Relaxed crystal structures

K2Cd3Te4 (P42/nnm), relaxed in r2SCAN+rVV10:
{"group": "P4_2/nnm", "origin": 1, "cell": {"a": 6.397, "c": 15.101}, "sites": [["K", "4f", 0.75, 0.75, 0.75], ["Cd", "2b", 0, 0, 0.5], ["Cd", "4c", 0, 0.5, 0], ["Te", "8m", 0.249, 0.249, 0.1166]]}

K2Zn3Te4 (P42/nnm), relaxed in r2SCAN+rVV10:
{"group": "P4_2/nnm", "origin": 1, "cell": {"a": 6.1, "c": 14.685}, "sites": [["K", "4f", 0.75, 0.75, 0.75], ["Zn", "2b", 0, 0, 0.5], ["Zn", "4c", 0, 0.5, 0], ["Te", "8m", 0.2498, 0.2498, 0.1079]]}

KAgTe (P-6m2), relaxed in r2SCAN+rVV10:
{"group": "P-6m2", "cell": {"a": 4.746, "c": 4.838}, "sites": [["K", "1a", 0, 0, 0], ["Ag", "1d", "1/3", "2/3", 0.5], ["Te", "1f", "2/3", "1/3", 0.5]]}
